Relaxed structures from a DFT study of Al(CH3)3F adsorbed on Ru(0001)

They can include metastable forms and reference structures, such as a clean host or a free molecule. Learned potentials proposed many of the starting structures, and made any amorphous part.

A slab (AlC3FH9Ru64), relaxed in rev-vdW-DF2 with the first 32 atoms held:
78
Lattice="10.8425 0 0 -5.4212 9.3898 0 0 0 25" pbc="T T F"
Ru 0 1.565 6
Ru 2.711 1.565 6
Ru 5.421 1.565 6
Ru 8.132 1.565 6
Ru -1.355 3.912 6
Ru 1.355 3.912 6
Ru 4.066 3.912 6
Ru 6.777 3.912 6
Ru -2.711 6.26 6
Ru 0 6.26 6
Ru 2.711 6.26 6
Ru 5.421 6.26 6
Ru -4.066 8.607 6
Ru -1.355 8.607 6
Ru 1.355 8.607 6
Ru 4.066 8.607 6
Ru 1.355 0.783 8.138
Ru 4.066 0.783 8.138
Ru 6.777 0.783 8.138
Ru 9.487 0.783 8.138
Ru 0 3.13 8.138
Ru 2.711 3.13 8.138
Ru 5.421 3.13 8.138
Ru 8.132 3.13 8.138
Ru -1.355 5.477 8.138
Ru 1.355 5.477 8.138
Ru 4.066 5.477 8.138
Ru 6.777 5.477 8.138
Ru -2.711 7.825 8.138
Ru 0 7.825 8.138
Ru 2.711 7.825 8.138
Ru 5.421 7.825 8.138
Ru 0.008 1.565 10.267
Ru 2.714 1.559 10.274
Ru 5.429 1.564 10.27
Ru 8.143 1.557 10.274
Ru -1.341 3.905 10.257
Ru 1.355 3.906 10.258
Ru 4.085 3.909 10.258
Ru 6.769 3.911 10.259
Ru -2.712 6.259 10.254
Ru 0.006 6.258 10.273
Ru 2.724 6.257 10.252
Ru 5.427 6.251 10.275
Ru -4.061 8.6 10.279
Ru -1.344 8.604 10.274
Ru 1.36 8.604 10.275
Ru 4.076 8.602 10.28
Ru 1.363 0.794 12.325
Ru 4.074 0.788 12.329
Ru 6.777 0.787 12.329
Ru 9.49 0.795 12.326
Ru 0 3.098 12.324
Ru 2.711 3.084 12.31
Ru 5.424 3.118 12.335
Ru 8.133 3.085 12.309
Ru -1.373 5.486 12.34
Ru 1.382 5.49 12.341
Ru 0.005 7.846 12.322
Ru -2.685 7.874 12.318
Ru 2.699 7.873 12.318
Ru 3.986 5.443 12.421
Ru 6.864 5.447 12.418
Ru 5.425 7.855 12.366
C -2.758 5.465 14.244
H -1.581 5.459 14.204
H 1.583 5.473 14.205
C 2.76 5.474 14.244
Al 5.428 5.86 14.487
F 5.427 7.606 14.673
H 2.926 4.573 14.857
H 7.917 4.561 14.855
H -2.896 6.356 14.885
H 2.902 6.368 14.882
H 5.422 3.865 16.111
C 5.423 4.96 16.228
H 4.537 5.237 16.819
H 6.309 5.236 16.822

A slab (AlC3FH9Ru64), relaxed in rev-vdW-DF2 with the first 32 atoms held:
78
Lattice="10.8425 0 0 -5.4212 9.3898 0 0 0 25" pbc="T T F"
Ru 0 1.565 6
Ru 2.711 1.565 6
Ru 5.421 1.565 6
Ru 8.132 1.565 6
Ru -1.355 3.912 6
Ru 1.355 3.912 6
Ru 4.066 3.912 6
Ru 6.777 3.912 6
Ru -2.711 6.26 6
Ru 0 6.26 6
Ru 2.711 6.26 6
Ru 5.421 6.26 6
Ru -4.066 8.607 6
Ru -1.355 8.607 6
Ru 1.355 8.607 6
Ru 4.066 8.607 6
Ru 1.355 0.783 8.138
Ru 4.066 0.783 8.138
Ru 6.777 0.783 8.138
Ru 9.487 0.783 8.138
Ru 0 3.13 8.138
Ru 2.711 3.13 8.138
Ru 5.421 3.13 8.138
Ru 8.132 3.13 8.138
Ru -1.355 5.477 8.138
Ru 1.355 5.477 8.138
Ru 4.066 5.477 8.138
Ru 6.777 5.477 8.138
Ru -2.711 7.825 8.138
Ru 0 7.825 8.138
Ru 2.711 7.825 8.138
Ru 5.421 7.825 8.138
Ru 0.006 1.565 10.264
Ru 2.719 1.56 10.27
Ru 5.426 1.561 10.261
Ru 8.14 1.563 10.262
Ru -1.351 3.911 10.275
Ru 1.363 3.908 10.268
Ru 4.071 3.905 10.275
Ru 6.788 3.905 10.264
Ru -2.702 6.255 10.271
Ru 0.009 6.257 10.274
Ru 2.715 6.254 10.268
Ru 5.43 6.258 10.274
Ru -4.055 8.602 10.274
Ru -1.35 8.603 10.264
Ru 1.359 8.602 10.278
Ru 4.075 8.602 10.268
Ru 1.358 0.783 12.334
Ru 4.07 0.779 12.335
Ru 6.775 0.758 12.323
Ru 9.499 0.76 12.322
Ru 0.031 3.111 12.323
Ru 2.711 3.124 12.337
Ru 5.401 3.136 12.325
Ru 1.381 5.479 12.324
Ru 4.072 5.471 12.332
Ru 6.745 5.492 12.321
Ru -2.72 7.838 12.328
Ru 0.014 7.841 12.329
Ru 2.713 7.823 12.33
Ru 5.429 7.826 12.335
Ru 8.117 3.104 12.373
Ru -1.338 5.49 12.358
C 7.975 3.057 14.521
F -1.309 5.618 14.613
H 7.615 4.049 14.85
H 8.996 2.778 14.863
H 7.293 2.312 14.956
H 0.644 3.062 15.15
Al -1.348 4.513 15.955
C 0.303 3.481 16.115
H 1.123 4.123 16.48
H 0.203 2.642 16.821
H 7.433 5.647 16.994
C -2.54 5.096 17.382
H 7.926 4.245 17.97
H -2.015 5.764 18.084

A slab (AlC3FH9Ru64), relaxed in rev-vdW-DF2 with the first 32 atoms held:
78
Lattice="10.8425 0 0 -5.4212 9.3898 0 0 0 25" pbc="T T F"
Ru 0 1.565 6
Ru 2.711 1.565 6
Ru 5.421 1.565 6
Ru 8.132 1.565 6
Ru -1.355 3.912 6
Ru 1.355 3.912 6
Ru 4.066 3.912 6
Ru 6.777 3.912 6
Ru -2.711 6.26 6
Ru 0 6.26 6
Ru 2.711 6.26 6
Ru 5.421 6.26 6
Ru -4.066 8.607 6
Ru -1.355 8.607 6
Ru 1.355 8.607 6
Ru 4.066 8.607 6
Ru 1.355 0.783 8.138
Ru 4.066 0.783 8.138
Ru 6.777 0.783 8.138
Ru 9.487 0.783 8.138
Ru 0 3.13 8.138
Ru 2.711 3.13 8.138
Ru 5.421 3.13 8.138
Ru 8.132 3.13 8.138
Ru -1.355 5.477 8.138
Ru 1.355 5.477 8.138
Ru 4.066 5.477 8.138
Ru 6.777 5.477 8.138
Ru -2.711 7.825 8.138
Ru 0 7.825 8.138
Ru 2.711 7.825 8.138
Ru 5.421 7.825 8.138
Ru 4.072 8.607 10.242
Ru 2.716 1.548 10.271
Ru 0.014 1.554 10.274
Ru 5.432 1.562 10.277
Ru 8.135 1.567 10.28
Ru -1.349 3.903 10.275
Ru 1.36 3.913 10.267
Ru 4.075 3.905 10.269
Ru 6.785 3.909 10.277
Ru 0.017 6.246 10.253
Ru 2.71 6.249 10.262
Ru -2.715 6.256 10.274
Ru 5.44 6.259 10.278
Ru -4.059 8.607 10.252
Ru -1.352 8.615 10.251
Ru 1.363 8.612 10.269
Ru 1.361 0.781 12.342
Ru 4.067 0.82 12.335
Ru 6.781 0.799 12.326
Ru 9.499 0.832 12.323
Ru 0.017 3.11 12.327
Ru 2.705 3.118 12.327
Ru 5.417 3.111 12.328
Ru 8.137 3.111 12.328
Ru 1.379 5.429 12.319
Ru 4.051 5.424 12.306
Ru -1.341 5.463 12.339
Ru -0.008 7.835 12.322
Ru 2.738 7.836 12.335
Ru 6.761 5.44 12.376
Ru -2.63 7.812 12.4
Ru 5.344 7.833 12.402
C -1.354 7.128 14.049
H -0.262 7.532 14.188
C 4.114 7.674 14.228
H 2.94 7.767 14.197
H -1.26 6.003 14.275
Al -4.107 7.518 14.487
F 6.763 5.774 14.702
H 4.21 6.721 14.786
H 4.316 8.509 14.922
H -1.747 7.499 15.014
H 1.086 0.136 16.067
C -4.056 8.469 16.201
H -3.058 8.453 16.666
H 6.088 8.018 16.923

A slab (AlC3FH9Ru64), relaxed in rev-vdW-DF2 with the first 32 atoms held:
78
Lattice="10.8425 0 0 -5.4212 9.3898 0 0 0 25" pbc="T T F"
Ru 0 1.565 6
Ru 2.711 1.565 6
Ru 5.421 1.565 6
Ru 8.132 1.565 6
Ru -1.355 3.912 6
Ru 1.355 3.912 6
Ru 4.066 3.912 6
Ru 6.777 3.912 6
Ru -2.711 6.26 6
Ru 0 6.26 6
Ru 2.711 6.26 6
Ru 5.421 6.26 6
Ru -4.066 8.607 6
Ru -1.355 8.607 6
Ru 1.355 8.607 6
Ru 4.066 8.607 6
Ru 1.355 0.783 8.138
Ru 4.066 0.783 8.138
Ru 6.777 0.783 8.138
Ru 9.487 0.783 8.138
Ru 0 3.13 8.138
Ru 2.711 3.13 8.138
Ru 5.421 3.13 8.138
Ru 8.132 3.13 8.138
Ru -1.355 5.477 8.138
Ru 1.355 5.477 8.138
Ru 4.066 5.477 8.138
Ru 6.777 5.477 8.138
Ru -2.711 7.825 8.138
Ru 0 7.825 8.138
Ru 2.711 7.825 8.138
Ru 5.421 7.825 8.138
Ru 0.01 1.561 10.265
Ru 2.717 1.561 10.266
Ru 5.427 1.562 10.269
Ru 8.138 1.565 10.27
Ru -1.349 3.913 10.273
Ru 1.361 3.912 10.269
Ru 4.07 3.911 10.272
Ru 6.785 3.909 10.27
Ru -2.705 6.257 10.273
Ru 0.006 6.256 10.264
Ru 2.717 6.254 10.263
Ru 5.428 6.26 10.263
Ru -4.06 8.603 10.271
Ru -1.345 8.606 10.27
Ru 1.358 8.6 10.281
Ru 4.079 8.603 10.265
Ru 1.354 0.819 12.318
Ru 4.087 0.806 12.323
Ru 6.779 0.779 12.329
Ru 9.48 0.802 12.322
Ru 0.006 3.129 12.334
Ru 2.708 3.122 12.335
Ru 5.422 3.136 12.331
Ru 8.137 3.136 12.335
Ru 4.065 5.449 12.325
Ru 6.772 5.433 12.321
Ru -1.342 5.452 12.328
Ru 1.354 5.48 12.335
Ru 0.02 7.822 12.329
Ru 2.694 7.833 12.325
Ru -2.686 7.825 12.37
Ru 5.385 7.825 12.373
H -2.941 7.114 14.285
C 5.121 7.808 14.518
H -2.711 8.971 14.564
H 5.57 6.859 14.867
H 4.089 7.847 14.898
H 5.632 8.732 14.853
C -2.583 7.946 14.963
H -1.533 7.771 15.23
Al -3.944 7.759 16.409
F 6.691 6.176 16.915
H 0.967 0.809 17.028
C -4.473 9.236 17.561
H 5.355 9.09 17.962
H -3.792 9.324 18.422

A slab (AlC3FH9Ru64), relaxed in rev-vdW-DF2 with the first 32 atoms held:
78
Lattice="10.8425 0 0 -5.4212 9.3898 0 0 0 25" pbc="T T F"
Ru 0 1.565 6
Ru 2.711 1.565 6
Ru 5.421 1.565 6
Ru 8.132 1.565 6
Ru -1.355 3.912 6
Ru 1.355 3.912 6
Ru 4.066 3.912 6
Ru 6.777 3.912 6
Ru -2.711 6.26 6
Ru 0 6.26 6
Ru 2.711 6.26 6
Ru 5.421 6.26 6
Ru -4.066 8.607 6
Ru -1.355 8.607 6
Ru 1.355 8.607 6
Ru 4.066 8.607 6
Ru 1.355 0.783 8.138
Ru 4.066 0.783 8.138
Ru 6.777 0.783 8.138
Ru 9.487 0.783 8.138
Ru 0 3.13 8.138
Ru 2.711 3.13 8.138
Ru 5.421 3.13 8.138
Ru 8.132 3.13 8.138
Ru -1.355 5.477 8.138
Ru 1.355 5.477 8.138
Ru 4.066 5.477 8.138
Ru 6.777 5.477 8.138
Ru -2.711 7.825 8.138
Ru 0 7.825 8.138
Ru 2.711 7.825 8.138
Ru 5.421 7.825 8.138
Ru -1.346 3.904 10.246
Ru 1.367 8.604 10.246
Ru -0.003 1.563 10.27
Ru 2.717 1.562 10.273
Ru 5.437 1.564 10.279
Ru 8.137 1.562 10.253
Ru 1.366 3.912 10.277
Ru 4.072 3.909 10.275
Ru 6.785 3.899 10.279
Ru -2.709 6.263 10.26
Ru 0.01 6.254 10.271
Ru 2.717 6.251 10.277
Ru 5.427 6.256 10.273
Ru -4.054 8.601 10.27
Ru -1.357 8.604 10.26
Ru 4.066 8.611 10.27
Ru 1.344 0.776 12.33
Ru 4.021 0.79 12.314
Ru 9.492 0.78 12.337
Ru 0.042 3.097 12.322
Ru 2.699 3.133 12.327
Ru -1.356 5.454 12.336
Ru 1.375 5.466 12.324
Ru 4.058 5.486 12.327
Ru 6.747 5.513 12.314
Ru -2.738 7.841 12.323
Ru 0.02 7.838 12.336
Ru 2.76 7.805 12.322
Ru 5.421 7.838 12.33
Ru 6.748 0.709 12.416
Ru 5.398 3.143 12.371
Ru 8.181 3.192 12.416
C -2.21 4.366 14.223
H -1.522 5.322 14.199
H 0.05 8.048 14.198
C 0.532 9.122 14.222
Al 7.136 2.14 14.501
F 5.623 3.013 14.68
H 5.163 0.288 14.764
H 7.756 4.772 14.766
H -1.611 3.762 14.925
H 1.354 8.906 14.926
H 8.859 1.143 16.134
C 7.911 1.692 16.243
H 7.224 1.067 16.836
H 8.11 2.599 16.834

A slab (AlC3FH9Ru64), relaxed in rev-vdW-DF2 with the first 32 atoms held:
78
Lattice="10.8425 0 0 -5.4212 9.3898 0 0 0 25" pbc="T T F"
Ru 0 1.565 6
Ru 2.711 1.565 6
Ru 5.421 1.565 6
Ru 8.132 1.565 6
Ru -1.355 3.912 6
Ru 1.355 3.912 6
Ru 4.066 3.912 6
Ru 6.777 3.912 6
Ru -2.711 6.26 6
Ru 0 6.26 6
Ru 2.711 6.26 6
Ru 5.421 6.26 6
Ru -4.066 8.607 6
Ru -1.355 8.607 6
Ru 1.355 8.607 6
Ru 4.066 8.607 6
Ru 1.355 0.783 8.138
Ru 4.066 0.783 8.138
Ru 6.777 0.783 8.138
Ru 9.487 0.783 8.138
Ru 0 3.13 8.138
Ru 2.711 3.13 8.138
Ru 5.421 3.13 8.138
Ru 8.132 3.13 8.138
Ru -1.355 5.477 8.138
Ru 1.355 5.477 8.138
Ru 4.066 5.477 8.138
Ru 6.777 5.477 8.138
Ru -2.711 7.825 8.138
Ru 0 7.825 8.138
Ru 2.711 7.825 8.138
Ru 5.421 7.825 8.138
Ru 1.364 3.913 10.226
Ru 4.07 8.6 10.226
Ru 0.006 1.561 10.266
Ru 2.723 1.554 10.278
Ru 5.431 1.565 10.272
Ru 8.137 1.562 10.265
Ru -1.35 3.909 10.265
Ru 4.075 3.905 10.291
Ru 6.783 3.909 10.276
Ru -2.705 6.252 10.272
Ru 0.011 6.261 10.256
Ru 2.709 6.261 10.288
Ru 5.432 6.256 10.291
Ru -4.05 8.601 10.278
Ru -1.346 8.602 10.28
Ru 1.36 8.597 10.256
Ru 1.399 0.757 12.31
Ru 4.081 0.76 12.329
Ru 6.757 0.791 12.324
Ru 9.483 0.778 12.338
Ru 0.002 3.136 12.338
Ru 2.718 3.113 12.343
Ru 5.451 3.113 12.328
Ru 8.124 3.135 12.321
Ru -1.372 5.49 12.324
Ru 6.806 5.46 12.327
Ru -2.683 7.823 12.329
Ru 0.021 7.813 12.331
Ru 5.44 7.827 12.343
Ru 1.315 5.418 12.413
Ru 4.105 5.455 12.362
Ru 2.741 7.889 12.413
C 1.306 3.957 14.051
C 4.004 8.626 14.05
H 9.619 0.387 14.191
H 0.408 3.212 14.19
H 2.24 3.302 14.253
H 5.04 8.147 14.252
Al 2.306 6.493 14.478
F 3.821 5.62 14.688
H 1.203 4.437 15.046
H 3.54 8.472 15.046
C 1.491 6.958 16.201
H 0.472 6.546 16.274
H 1.389 8.05 16.303
H 2.074 6.587 17.058

A slab (AlC3FH9Ru64), relaxed in rev-vdW-DF2 with the first 32 atoms held:
78
Lattice="10.8425 0 0 -5.4212 9.3898 0 0 0 25" pbc="T T F"
Ru 0 1.565 6
Ru 2.711 1.565 6
Ru 5.421 1.565 6
Ru 8.132 1.565 6
Ru -1.355 3.912 6
Ru 1.355 3.912 6
Ru 4.066 3.912 6
Ru 6.777 3.912 6
Ru -2.711 6.26 6
Ru 0 6.26 6
Ru 2.711 6.26 6
Ru 5.421 6.26 6
Ru -4.066 8.607 6
Ru -1.355 8.607 6
Ru 1.355 8.607 6
Ru 4.066 8.607 6
Ru 1.355 0.783 8.138
Ru 4.066 0.783 8.138
Ru 6.777 0.783 8.138
Ru 9.487 0.783 8.138
Ru 0 3.13 8.138
Ru 2.711 3.13 8.138
Ru 5.421 3.13 8.138
Ru 8.132 3.13 8.138
Ru -1.355 5.477 8.138
Ru 1.355 5.477 8.138
Ru 4.066 5.477 8.138
Ru 6.777 5.477 8.138
Ru -2.711 7.825 8.138
Ru 0 7.825 8.138
Ru 2.711 7.825 8.138
Ru 5.421 7.825 8.138
Ru 0.005 1.561 10.274
Ru 2.716 1.569 10.257
Ru 5.427 1.565 10.276
Ru 8.141 1.555 10.274
Ru -1.355 3.912 10.256
Ru 1.369 3.903 10.257
Ru 4.07 3.906 10.261
Ru 6.79 3.913 10.271
Ru -2.704 6.258 10.281
Ru -0.003 6.267 10.261
Ru 2.722 6.254 10.276
Ru 5.435 6.257 10.272
Ru -4.058 8.598 10.254
Ru -1.342 8.591 10.26
Ru 1.359 8.601 10.269
Ru 4.07 8.608 10.275
Ru 1.357 0.758 12.342
Ru 4.105 0.806 12.31
Ru 6.777 0.774 12.328
Ru 9.475 0.769 12.324
Ru -0.013 3.139 12.341
Ru 5.418 3.1 12.316
Ru 8.105 3.078 12.317
Ru 2.743 3.15 12.323
Ru 1.395 5.498 12.309
Ru 4.044 5.481 12.316
Ru 0.018 7.832 12.333
Ru 2.709 7.821 12.327
Ru 5.371 7.818 12.317
Ru -1.268 5.406 12.413
Ru 6.742 5.453 12.419
Ru -2.72 7.934 12.418
H 1.563 0.629 14.211
H -0.03 3.384 14.209
C -0.645 4.384 14.248
C -3.288 8.993 14.249
Al -2.598 6.319 14.312
H 5.536 4.752 14.476
H 0.04 5.02 14.834
C 6.454 5.295 14.752
H -2.392 9.279 14.825
H -1.458 4.053 14.92
H -3.969 8.451 14.929
H 7.015 4.589 15.391
H 6.106 6.139 15.375
F -2.064 6.63 15.869
